Relaxed surfaces of Zr2NaN3 (P63/mmc)

Miller indices refer to the conventional cell with roughly a = 3.3 Å, c = 16.9 Å. A slab's termination, or an adsorbate's site, needn't be the most stable one. Unless it was free, the lattice is the bulk crystal's, which may come from another functional.

A (0001) slab (12 N, 4 Na and 8 Zr atoms), relaxed in r2SCAN:
24
Lattice="3.2757 0 0 0 5.6736 0 0 0 31.7855" pbc="T T F"
Na 0 5.623 7.832
N 1.638 0.916 9.258
N 0 3.819 9.337
Zr 0 1.926 10.207
Zr 1.638 4.716 10.318
N 0 0.012 11.718
N 1.638 2.828 11.68
Zr 1.638 0.95 13.12
Zr 0 3.783 13.144
N 0 1.898 14.109
N 1.638 4.727 14.109
Na 0 0.004 15.89
Na 1.638 2.841 15.896
N 0 1.891 17.677
N 1.638 4.735 17.677
Zr 1.638 0.946 18.642
Zr 0 3.787 18.666
N 1.638 2.849 20.068
N 0 5.665 20.105
Zr 0 1.88 21.467
Zr 1.638 4.763 21.578
N 1.638 0.983 22.448
N 0 3.752 22.528
Na 1.638 2.786 23.953

A (0001) slab (6 N, 2 Na and 4 Zr atoms), relaxed in r2SCAN with the first 4 atoms held:
12
Lattice="3.2757 0 0 -1.6378 2.8368 0 0 0 29.999" pbc="T T F"
Zr 1.638 0.946 13.129
N 0 1.891 14.106
Na 0 0 15.893
N 0 1.891 17.679
Na 0 0 7.572
N 1.638 0.946 9.254
Zr 0 1.891 10.269
N 0 0 11.665
Zr 1.638 0.946 18.707
N 0 0 20.032
Zr 0 1.891 21.6
N 1.638 0.946 22.379
